Relaxed structures: P4/nmm InBi(001) on Pmc21 AlGaN2(010) [wurtzite (10-10)]

2 cells of InBi(001) on 3 of AlGaN2(010), with [100] along [001]; the film is strained by +4.5% and −3.2% in the plane and −1.6% along its normal. The learned potential PET-MAD placed the film on the substrate, for up to three pairs of terminations. DFT then relaxed up to 6 Å on each side of the interface, with the rest of the substrate held and the rest of the film rigid, and the same atoms of each slab alone.

The interface (24 Al, 12 Bi, 24 Ga, 12 In and 48 N atoms), relaxed in r2SCAN+rVV10:
120
Lattice="0 5.0877 0 -9.4244 0 0 0 0 50.4" pbc="T T F"
N -6.283 1.965 7.359
N -3.141 1.965 7.359
N 0 1.965 7.359
Ga -6.283 0.17 7.572
Ga -3.142 0.17 7.572
Ga 0 0.17 7.572
Al -7.853 2.531 8.121
Al -4.711 2.531 8.121
Al -1.57 2.531 8.121
N -7.853 4.422 8.228
N -4.712 4.422 8.228
N -1.57 4.422 8.228
Al -7.854 0.012 10.047
Al -4.712 0.012 10.047
Al -1.571 0.012 10.047
N -7.854 1.895 9.963
N -4.713 1.895 9.963
N -1.571 1.895 9.963
Ga -6.283 2.53 10.891
Ga -3.142 2.53 10.891
Ga 0 2.53 10.891
N -6.283 4.499 10.872
N -3.142 4.499 10.872
N 0 4.499 10.872
Ga -6.283 0.002 12.73
Ga -3.141 0.002 12.73
Ga 0 0.002 12.73
N -6.283 1.963 12.759
N -3.141 1.963 12.759
N 0 1.963 12.759
Al -7.854 2.544 13.631
Al -4.712 2.544 13.631
Al -1.571 2.544 13.631
N -7.854 4.433 13.669
N -4.712 4.433 13.669
N -1.571 4.433 13.669
Al -7.854 0 15.434
Al -4.712 0 15.434
Al -1.571 0 15.434
N -7.854 1.889 15.396
N -4.712 1.889 15.396
N -1.571 1.889 15.396
Ga -6.283 2.546 16.335
Ga -3.141 2.546 16.335
Ga 0 2.546 16.335
N -6.283 4.507 16.306
N -3.141 4.507 16.306
N 0 4.507 16.306
Ga -6.283 0.002 18.165
Ga -3.141 0.002 18.165
Ga 0 0.002 18.165
N -6.283 1.963 18.194
N -3.141 1.963 18.194
N 0 1.963 18.194
Al -7.854 2.544 19.066
Al -4.712 2.544 19.066
Al -1.571 2.544 19.066
N -7.854 4.433 19.104
N -4.712 4.433 19.104
N -1.571 4.433 19.104
N -7.854 1.889 20.832
N -4.712 1.889 20.832
N -1.571 1.889 20.832
Al -7.854 0 20.869
Al -4.712 0 20.869
Al -1.571 0 20.869
N -6.283 4.507 21.741
N -3.141 4.507 21.741
N 0 4.507 21.741
Ga -6.283 2.546 21.77
Ga -3.141 2.546 21.77
Ga 0 2.546 21.77
N -6.269 1.951 23.624
N -3.155 1.952 23.624
N 0 1.951 23.619
Ga -6.272 5.08 23.606
Ga -3.152 5.08 23.606
Ga 0 5.077 23.601
Al -7.84 2.536 24.464
Al -4.712 2.54 24.518
Al -1.583 2.536 24.464
N -7.844 4.422 24.514
N -1.58 4.422 24.515
N -4.712 4.431 24.562
N -7.847 1.852 26.238
N -1.576 1.852 26.238
N -4.712 1.874 26.304
Al -7.871 5.04 26.317
Al -1.553 5.04 26.317
Al -4.712 5.06 26.368
Ga 0 2.632 26.952
N 0 4.453 27.118
Ga -6.298 2.564 27.207
Ga -3.126 2.564 27.207
N -6.299 4.47 27.187
N -3.125 4.47 27.187
Bi -6.725 0.714 29.266
Bi -2.7 0.713 29.266
In -0.001 1.387 30.575
In -4.712 1.46 31.426
In -7.095 3.346 31.455
In -2.33 3.345 31.455
Bi 0 4.565 32.904
Bi -4.711 4.238 33.256
Bi -7.069 1.508 34.522
Bi -2.357 1.508 34.522
In -7.07 4.052 36.331
In -2.358 4.052 36.331
In -4.714 1.509 36.488
In -0.002 1.509 36.488
Bi -4.713 4.052 38.297
Bi -0.001 4.052 38.297
Bi -7.069 1.508 39.569
Bi -2.357 1.508 39.569
In -7.062 4.053 41.35
In -2.35 4.053 41.35
In -4.714 1.516 41.536
In -0.002 1.516 41.536
Bi -9.42 4.06 43.213
Bi -4.708 4.06 43.213

The strained slab of P4/nmm InBi(001) alone (12 Bi and 12 In atoms), relaxed in r2SCAN+rVV10:
24
Lattice="0 5.0877 0 -9.4244 0 0 0 0 26.88" pbc="T T F"
Bi -7.067 1.198 6.588
Bi -2.355 1.198 6.588
In -7.069 3.741 8.324
In -2.356 3.741 8.324
In -9.423 1.196 8.458
In -4.711 1.196 8.458
Bi -4.714 3.739 10.305
Bi -0.002 3.739 10.305
Bi -7.071 1.193 11.54
Bi -2.359 1.193 11.54
In -7.072 3.737 13.349
In -2.36 3.737 13.349
In -4.716 1.194 13.506
In -0.003 1.194 13.506
Bi -4.715 3.738 15.315
Bi -0.003 3.738 15.315
Bi -7.071 1.194 16.587
Bi -2.359 1.194 16.587
In -7.064 3.739 18.368
In -2.352 3.739 18.368
In -4.716 1.201 18.554
In -0.004 1.201 18.554
Bi -9.422 3.745 20.231
Bi -4.71 3.745 20.231
